Relaxed structures from a DFT study of these cases:
- rutile TiO2 with 1 Be for Ti and 2 Sb for Ti in 8 formula units; lowest arrangement found, stress-free
- anatase TiO2 with 1 Be for Ti and 2 Sb for Ti in 8 formula units; lowest arrangement found, stress-free
- α-PbO2-type TiO2 with 1 Be for Ti and 2 Sb for Ti in 8 formula units; lowest arrangement found, stress-free

They can include metastable forms, forms that only their symmetry keeps from distorting, and reference structures, such as a clean host or a free molecule. Many lattices were held, and may come from another functional. Learned potentials proposed many of the starting structures, and made any amorphous part.

A crystal, started in the rutile structure (1 Be, 16 O, 2 Sb and 5 Ti atoms), loosely relaxed in PBEsol with the lattice free:
24
Lattice="4.6902 4.6248 0.002 4.6812 -4.6158 0.0118 -4.6946 0.0019 -5.9822" pbc="T T T"
O -1.514 -1.412 -5.954
O 3.13 -1.341 -5.962
O 1.473 1.338 -5.965
Be 3.574 0.155 -5.931
Ti 2.294 -2.398 -4.582
O 0.854 -0.938 -4.454
O -0.912 0.913 -4.481
O 3.676 0.863 -4.526
Ti 2.3 2.354 -4.277
O 0.93 3.599 -4.338
Ti 4.655 -0.039 -3.208
O 1.418 -3.274 -3.037
O 3.259 -1.433 -3.016
O 3.252 3.2 -2.97
O 1.415 1.365 -2.941
Ti 0.02 -0.054 -2.837
O 0.904 -0.991 -1.637
Sb 2.323 -2.327 -1.535
O 5.553 -0.96 -1.506
O 3.772 0.924 -1.506
O 3.695 -3.768 -1.396
Ti 2.29 2.242 -1.404
Sb 4.658 -0.027 -0.011
O 1.522 1.386 -0.001

A crystal, started in the rutile structure (BeTi5Sb2O16), loosely relaxed in PBEsol with the lattice free:
{"group": "Cm", "cell": {"a": 9.255, "b": 11.839, "c": 6.551, "beta": 134.43}, "sites": [["Be", "2a", 0.4979, 0, 0.2831], ["O", "2a", 0.1113, 0.5, 0.1858], ["O", "2a", 0.1242, 0, 0.2017], ["O", "2a", 0.1417, 0.5, 0.8397], ["O", "2a", 0.142, 0, 0.8269], ["O", "4b", 0.1317, 0.2508, 0.2055], ["O", "4b", 0.1323, 0.2536, 0.8167], ["O", "4b", 0.3223, 0.1257, 0.6987], ["O", "4b", 0.3392, 0.3702, 0.7132], ["O", "4b", 0.426, 0.1184, 0.2989], ["O", "4b", 0.4357, 0.3748, 0.3207], ["Sb", "4b", 0.1243, 0.2591, 0.5033], ["Ti", "2a", 0.1487, 0, 0.5324], ["Ti", "4b", 0.1096, 0.1231, 0.9954], ["Ti", "4b", 0.1401, 0.381, 0.0122]]}

A crystal, started in the rutile structure (1 Be, 16 O, 2 Sb and 5 Ti atoms), loosely relaxed in PBEsol with the lattice free:
24
Lattice="4.6541 4.625 -0.0084 4.6657 -4.6367 -0.0025 -4.6528 0.0097 -5.9526" pbc="T T T"
O 1.441 -3.174 -5.858
O -1.376 -1.411 -5.95
Sb -4.588 0.014 -5.937
Ti -0.01 0.026 -5.949
O 0.909 -0.973 -4.473
O -0.769 0.872 -4.501
O 3.823 0.934 -4.451
Be 1.44 -2.448 -4.417
O 0.955 3.697 -4.447
Ti 2.38 2.303 -4.338
Ti 0.051 0.043 -3.158
O 1.408 -3.21 -3.025
O 1.482 1.396 -3.006
O 3.273 3.215 -2.972
O 3.325 -1.362 -2.923
Ti 4.644 -0.132 -2.875
O 3.839 -3.716 -1.543
Sb 2.363 -2.335 -1.542
O 0.992 -0.859 -1.517
O 5.627 -0.924 -1.49
O 3.783 0.888 -1.474
Ti 2.417 2.359 -1.373
O 3.321 3.267 -0.156
O 6.135 1.378 -0.018

A crystal, started in the rutile structure (1 Be, 16 O, 2 Sb and 5 Ti atoms), relaxed in PBEsol with the lattice free:
24
Lattice="4.6264 4.7358 0.0187 4.5957 -4.7048 -0.0049 -4.6199 -0.0307 -5.9218" pbc="T T T"
O 3.208 -1.448 -5.858
Ti -0.06 -0.028 -5.863
O -0.97 0.66 -4.452
Be 2.621 -0.944 -4.427
O 1.039 -0.791 -4.442
O 3.5 0.631 -4.438
Sb 2.287 2.28 -4.362
O 0.963 3.798 -4.439
Ti -0.036 -0.019 -3.07
O 3.25 -1.425 -3.011
O 1.231 -3.344 -2.928
O 1.305 1.423 -2.904
O 3.287 3.141 -2.914
Ti 4.75 -0.023 -2.825
Sb 2.305 -2.409 -1.636
O 3.625 -3.902 -1.526
O 0.915 -0.966 -1.481
O 5.549 -0.935 -1.446
O 3.675 0.835 -1.415
Ti 2.373 2.332 -1.199
Ti 0.127 0.003 -0.058
O 1.258 1.389 -0.132
O 3.272 -1.585 -0.015
O 5.955 1.471 -0.013

A crystal, started in the rutile structure (1 Be, 16 O, 2 Sb and 5 Ti atoms), relaxed in r2SCAN+rVV10 with the lattice free:
24
Lattice="4.6143 4.7203 0.0162 4.5775 -4.6834 -0.0051 -4.603 -0.0322 -5.9226" pbc="T T T"
O 3.205 -1.443 -5.855
Ti -0.059 -0.024 -5.867
O -0.96 0.674 -4.455
Be 2.595 -1.002 -4.429
O 1.031 -0.803 -4.446
O 3.503 0.653 -4.439
Sb 2.288 2.273 -4.367
O 0.974 3.78 -4.44
Ti -0.04 -0.018 -3.069
O 3.235 -1.425 -3.012
O 1.23 -3.323 -2.925
O 1.309 1.421 -2.916
O 3.28 3.136 -2.926
Ti 4.731 -0.009 -2.841
Sb 2.295 -2.394 -1.631
O 3.607 -3.877 -1.525
O 0.921 -0.959 -1.481
O 5.532 -0.925 -1.452
O 3.656 0.835 -1.42
Ti 2.355 2.327 -1.203
O 5.832 -3.292 -0.12
Ti 0.123 0.006 -0.051
O 3.254 -1.575 -0.016
O 5.945 1.472 -0.015

A crystal, started in the rutile structure (1 Be, 16 O, 2 Sb and 5 Ti atoms), relaxed in LDA with the lattice free:
24
Lattice="4.5773 4.6957 0.0153 4.5484 -4.6664 -0.0056 -4.5691 -0.0281 -5.8709" pbc="T T T"
O 3.19 -1.434 -5.81
Ti -0.058 -0.026 -5.816
Be 2.599 -0.948 -4.395
O 1.034 -0.78 -4.406
O 3.463 0.624 -4.4
O -0.969 0.659 -4.415
O 0.963 3.769 -4.404
Sb 2.268 2.26 -4.325
O 3.228 -1.42 -2.994
Ti -0.043 -0.023 -3.04
O 1.215 -3.306 -2.915
O 1.292 1.417 -2.871
O 3.264 3.117 -2.889
Ti 4.698 -0.022 -2.811
Sb 2.284 -2.389 -1.626
O 3.585 -3.874 -1.509
O 0.917 -0.951 -1.47
O 5.499 -0.924 -1.436
O 3.628 0.824 -1.413
Ti 2.337 2.304 -1.191
O 5.782 -3.276 -0.121
Ti 0.118 -0.007 -0.055
O 3.245 -1.573 -0.017
O 5.888 1.46 -0.018

A crystal, started in the columbite structure (1 Be, 16 O, 2 Sb and 5 Ti atoms), loosely relaxed in PBEsol with the lattice free:
24
Lattice="-0.0338 -0.0307 4.909 4.5623 5.5743 -0.0655 -4.5896 5.597 -0.003" pbc="T T T"
O -1.12 7.883 0.247
O -1.213 2.186 0.346
O 3.541 4.811 0.338
O -1.028 5.01 0.313
Sb -0.022 0.813 1.169
Ti -2.301 3.898 1.172
Ti -0.085 6.55 1.188
Ti 2.302 3.773 1.377
O -3.408 5.041 1.901
O 1.167 7.78 1.907
O 1.234 2.181 1.987
O 1.022 4.971 2.018
O 3.424 6.233 2.702
O -1.066 6.292 2.743
O -1.262 3.481 2.793
O -1.299 9.02 2.876
Sb 2.228 7.509 3.547
Ti -2.357 7.4 3.599
Ti 0.086 4.613 3.683
Be -0.443 9.202 4.282
O 1.018 6.211 4.438
O 1.167 8.981 4.449
O 1.205 3.473 4.489
O -3.497 6.385 4.485

A crystal, started in the columbite structure (1 Be, 16 O, 2 Sb and 5 Ti atoms), loosely relaxed in PBEsol with the lattice free:
24
Lattice="0.0394 -0.0321 4.9202 4.5685 5.5822 0.0006 -4.5793 5.5912 -0.0723" pbc="T T T"
O -1.223 2.118 0.352
O -1.031 4.932 0.352
O 3.493 4.97 0.389
O -1.17 7.591 0.373
Be 1.922 4.716 0.597
Sb -2.267 3.659 1.185
Ti -0.082 6.511 1.228
Ti 0.082 0.879 1.27
O -3.515 4.914 2.032
O 1.061 4.918 2
O 1.297 7.671 2.073
O 1.169 1.994 2.169
O -1.194 3.385 2.847
O -1.002 6.186 2.866
O 3.528 6.16 2.883
O -1.074 8.923 2.942
Ti 0.083 4.597 3.506
Ti 2.333 7.259 3.674
Sb -2.268 7.56 3.687
Ti -0.053 10.148 3.709
O 1.291 3.525 4.533
O -3.466 6.209 4.519
O 1.266 8.935 4.478
O 1.208 6.041 4.612

A crystal, started in the columbite structure (1 Be, 16 O, 2 Sb and 5 Ti atoms), loosely relaxed in PBEsol with the lattice free:
24
Lattice="0.0478 -0.026 4.9069 4.567 5.5529 0.0152 -4.5907 5.5724 -0.073" pbc="T T T"
O -1.154 1.959 0.371
O 3.536 4.843 0.398
O -1.075 4.946 0.423
O -1.25 7.688 0.363
Be -2.666 4.704 0.538
Ti 2.393 3.731 1.232
Ti -0.049 6.575 1.239
Ti -0.01 0.95 1.272
O -3.54 4.893 1.927
O 1.302 2.045 2.133
O 1.099 4.846 2.069
O 1.168 7.544 2.129
O -1.073 3.276 2.824
O -1.061 6.128 2.843
O -1.204 8.913 2.794
O 3.564 6.112 2.895
Ti 0.057 10.123 3.461
Ti -2.311 7.375 3.621
Sb 0.016 4.588 3.704
Sb 2.337 7.515 3.697
O 1.304 9.057 4.479
O 1.303 3.321 4.566
O -3.348 6.034 4.552
O 1.1 6.143 4.555

A crystal, started in the columbite structure (1 Be, 16 O, 2 Sb and 5 Ti atoms), loosely relaxed in PBEsol with the lattice free:
24
Lattice="0.0113 -0.0111 4.9359 4.5984 5.5602 -0.0019 -4.6127 5.572 -0.0229" pbc="T T T"
O 3.535 4.857 0.317
O -1.152 2.067 0.41
O -0.989 4.88 0.356
O -1.185 7.712 0.388
Sb 0.048 0.751 1.237
Ti -2.347 3.667 1.231
Sb 0.048 6.401 1.224
Ti 2.398 3.611 1.264
O -3.428 4.904 1.944
O 1.288 2.103 2.076
O 1.08 4.863 2.08
O 1.288 7.67 2.086
O -1.308 9.035 2.837
O -1.182 3.362 2.866
O 3.555 6.126 2.893
O -1.011 6.178 2.879
Ti 0.044 4.434 3.699
Be 3.704 4.752 3.668
Ti -2.294 7.354 3.67
Ti 2.296 7.49 3.784
O 1.315 3.399 4.541
O 1.117 6.158 4.5
O -3.421 6.297 4.523
O 1.417 8.858 4.601

A crystal, started in the columbite structure (1 Be, 16 O, 2 Sb and 5 Ti atoms), loosely relaxed in PBEsol with the lattice free:
24
Lattice="-0.0107 -0.0025 4.9338 4.6129 5.5679 -0.0128 -4.5937 5.5521 0.0071" pbc="T T T"
O -0.892 5.044 0.309
O -1.116 2.047 0.378
O 3.61 4.952 0.359
O -1.196 7.725 0.362
Ti 0.034 6.369 1.149
Ti -0.001 0.955 1.209
Sb 2.347 3.694 1.207
Be 1.45 9.15 1.24
O 1.27 7.774 2.012
O 1.321 2.14 2.074
O -3.587 4.861 2.061
O 1.138 4.993 2.054
O -0.985 6.248 2.817
O 3.606 6.243 2.829
O -1.125 3.448 2.948
O -1.193 9.012 2.881
Ti 0.073 10.238 3.624
Ti -0.015 4.637 3.706
Ti -2.24 7.277 3.696
Sb 2.358 7.591 3.67
O 1.293 3.438 4.49
O -3.488 6.2 4.513
O 1.146 6.28 4.502
O 1.252 9.048 4.592

A crystal, started in the columbite structure (1 Be, 16 O, 2 Sb and 5 Ti atoms), relaxed in PBEsol with the lattice free:
24
Lattice="0.0328 -0.0313 4.9122 4.583 5.5918 -0.0046 -4.5787 5.5884 -0.0652" pbc="T T T"
O 3.386 5.158 0.331
O -1.283 7.835 0.33
O -1.281 2.076 0.407
O -1.102 5.002 0.355
Sb -2.294 3.648 1.173
Sb 2.254 3.761 1.238
Ti 0.09 6.607 1.197
Ti -0.073 1.005 1.425
O 1.085 7.881 1.912
O -3.553 5.028 1.989
O 1.217 2.224 2.123
O 1.073 5.075 2.077
O -1.156 3.621 2.764
O -1.043 6.309 2.85
O -1.249 9.114 2.808
O 3.546 6.281 2.938
Ti 0.073 10.249 3.596
Ti -0.045 4.702 3.681
Ti -2.306 7.342 3.683
Be 2.655 6.472 4.339
O 1.211 3.475 4.51
O -3.536 6.289 4.501
O 1.176 9.208 4.483
O 1.086 6.22 4.56

A crystal, started in the columbite structure (1 Be, 16 O, 2 Sb and 5 Ti atoms), loosely relaxed in r2SCAN+rVV10 with the lattice free:
24
Lattice="0.0342 -0.0292 4.9066 4.5705 5.5727 -0.001 -4.5718 5.5737 -0.0641" pbc="T T T"
O 3.379 5.129 0.343
O -1.28 7.817 0.337
O -1.284 2.081 0.402
O -1.106 4.984 0.358
Sb -2.293 3.641 1.179
Sb 2.251 3.748 1.24
Ti 0.091 6.594 1.197
Ti -0.081 1.006 1.419
O 1.088 7.857 1.928
O -3.539 5.012 1.994
O 1.216 2.22 2.114
O 1.071 5.05 2.071
O -1.157 3.598 2.76
O -1.047 6.287 2.846
O -1.252 9.086 2.804
O 3.527 6.261 2.936
Ti 0.072 10.212 3.607
Ti -0.048 4.684 3.676
Ti -2.301 7.328 3.68
Be 2.635 6.49 4.31
O 1.209 3.466 4.517
O 1.086 6.212 4.549
O -3.528 6.27 4.497
O 1.174 9.169 4.492

A crystal, started in the columbite structure (1 Be, 16 O, 2 Sb and 5 Ti atoms), loosely relaxed in LDA with the lattice free:
24
Lattice="0.0332 -0.0303 4.8709 4.5463 5.5366 -0.0032 -4.5448 5.5353 -0.0644" pbc="T T T"
O 3.359 5.108 0.33
O -1.272 7.758 0.329
O -1.273 2.06 0.396
O -1.093 4.962 0.358
Sb -2.276 3.613 1.169
Sb 2.24 3.726 1.23
Ti 0.081 6.541 1.189
Ti -0.072 0.996 1.405
O 1.072 7.806 1.907
O -3.526 4.985 1.972
O 1.209 2.203 2.105
O 1.064 5.027 2.06
O -1.143 3.579 2.745
O -1.037 6.243 2.823
O -1.244 9.018 2.794
O 3.511 6.216 2.912
Ti 0.068 10.151 3.569
Ti -0.039 4.66 3.655
Ti -2.289 7.275 3.651
Be 2.632 6.42 4.292
O 1.169 9.116 4.448
O 1.202 3.437 4.471
O -3.515 6.227 4.467
O 1.08 6.159 4.518
